Relaxed surfaces of Cu7Be8Ni2Pb (P4/nmm)

Miller indices refer to the conventional cell with roughly a = 3.8 Å, c = 27.6 Å. A slab's termination, or an adsorbate's site, needn't be the most stable one. Unless it was free, the lattice is the bulk crystal's, which may come from another functional.

A (111) slab (64 Be, 56 Cu, 16 Ni and 8 Pb atoms), relaxed in r2SCAN with the first 56 atoms held:
144
Lattice="5.2453 0 0 2.6227 28.4365 0 0 0 24.6114" pbc="T T F"
Be 2.623 6.507 10.331
Be 5.245 6.503 10.33
Cu 3.934 22.474 10.493
Cu 6.557 22.474 10.493
Be 2.623 8.991 10.561
Be 5.245 8.989 10.56
Cu 3.934 25.227 10.748
Cu 6.557 25.227 10.748
Pb 2.623 12.524 10.888
Cu 3.934 27.953 11
Cu 6.557 27.953 11
Pb 5.245 14.944 11.112
Cu 1.311 2.242 11.252
Cu 3.934 2.242 11.252
Be 2.623 18.48 11.439
Be 5.245 18.478 11.439
Cu 1.311 4.995 11.507
Cu 3.934 4.995 11.507
Be 2.623 20.966 11.67
Be 5.245 20.962 11.669
Ni 1.311 7.634 11.752
Ni 3.934 7.634 11.752
Be 2.623 23.743 11.927
Be 5.245 23.743 11.927
Cu 1.311 10.256 11.995
Cu 3.934 10.256 11.995
Be 2.623 26.457 12.178
Be 5.245 26.458 12.178
Be 2.623 0.77 12.433
Be 5.245 0.769 12.433
Cu 3.934 16.971 12.617
Cu 6.557 16.971 12.617
Be 2.623 3.484 12.684
Be 5.245 3.484 12.684
Be 2.623 6.261 12.942
Be 5.245 6.265 12.942
Ni 3.934 19.593 12.86
Ni 6.557 19.593 12.86
Cu 3.934 22.232 13.104
Cu 6.557 22.232 13.104
Be 2.623 8.748 13.172
Be 5.245 8.749 13.172
Cu 3.934 24.985 13.359
Cu 6.557 24.985 13.359
Pb 5.245 12.283 13.499
Cu 3.934 27.711 13.611
Cu 6.557 27.711 13.611
Pb 2.623 14.703 13.724
Cu 1.311 2 13.864
Cu 3.934 2 13.864
Cu 1.311 4.753 14.119
Cu 3.934 4.753 14.119
Be 2.623 18.236 14.051
Be 5.245 18.238 14.051
Be 2.623 20.72 14.281
Be 5.245 20.724 14.281
Be 2.623 1.256 7.363
Be 5.245 1.256 7.363
Cu 3.931 17.67 7.492
Cu 6.56 17.67 7.492
Be 2.623 3.937 7.603
Be 5.245 3.939 7.606
Ni 3.942 20.172 7.656
Ni 6.548 20.172 7.656
Be 2.623 6.727 7.892
Be 5.245 6.726 7.892
Cu 3.936 22.736 7.872
Cu 6.555 22.736 7.872
Cu 3.934 25.457 8.123
Cu 6.557 25.457 8.123
Be 2.623 9.237 8.186
Be 5.245 9.235 8.169
Cu 3.934 28.101 8.266
Cu 6.557 28.101 8.266
Pb 2.623 15.311 8.427
Cu 1.311 2.475 8.607
Cu 3.934 2.475 8.607
Pb 5.245 12.838 8.572
Cu 1.313 5.232 8.839
Cu 3.932 5.232 8.839
Be 2.623 18.87 8.835
Be 5.245 18.853 8.838
Be 2.623 21.225 9.022
Be 5.245 21.227 9.031
Ni 1.31 7.883 9.136
Ni 3.935 7.883 9.136
Be 2.623 23.986 9.262
Be 5.245 23.988 9.261
Cu 1.296 10.538 9.421
Cu 3.949 10.538 9.421
Be 2.623 26.704 9.54
Be 5.245 26.706 9.541
Be 2.623 0.944 9.775
Be 5.245 0.946 9.775
Cu 3.931 17.242 10.012
Cu 6.56 17.242 10.012
Be 2.623 3.731 10.063
Be 5.245 3.734 10.062
Ni 3.933 19.859 10.294
Ni 6.557 19.859 10.294
Ni 1.312 7.368 14.317
Ni 3.933 7.368 14.317
Be 2.623 23.496 14.548
Be 5.245 23.493 14.55
Cu 1.315 9.985 14.6
Cu 3.931 9.985 14.6
Be 2.623 26.283 14.836
Be 5.245 26.282 14.836
Be 2.623 0.523 15.071
Be 5.245 0.521 15.07
Cu 3.949 16.689 15.19
Cu 6.542 16.689 15.19
Be 2.623 3.241 15.35
Be 5.245 3.239 15.35
Ni 3.935 19.344 15.475
Ni 6.555 19.344 15.475
Be 2.623 6.003 15.59
Be 5.245 6 15.58
Be 2.623 8.357 15.776
Be 5.245 8.374 15.774
Cu 3.932 21.995 15.773
Cu 6.558 21.995 15.773
Pb 5.245 14.389 16.04
Cu 3.934 24.752 16.004
Cu 6.557 24.752 16.004
Pb 2.623 11.916 16.184
Cu 3.934 27.563 16.345
Cu 6.556 27.563 16.345
Be 2.623 17.99 16.425
Be 5.245 17.993 16.443
Cu 1.312 1.77 16.489
Cu 3.934 1.77 16.489
Cu 1.309 4.491 16.739
Cu 3.936 4.491 16.739
Be 2.623 20.5 16.719
Be 5.245 20.501 16.719
Ni 1.303 7.055 16.955
Ni 3.942 7.055 16.955
Be 2.623 23.29 17.008
Be 5.245 23.288 17.006
Cu 1.314 9.557 17.119
Cu 3.931 9.557 17.119
Be 2.623 25.971 17.248
Be 5.245 25.971 17.248
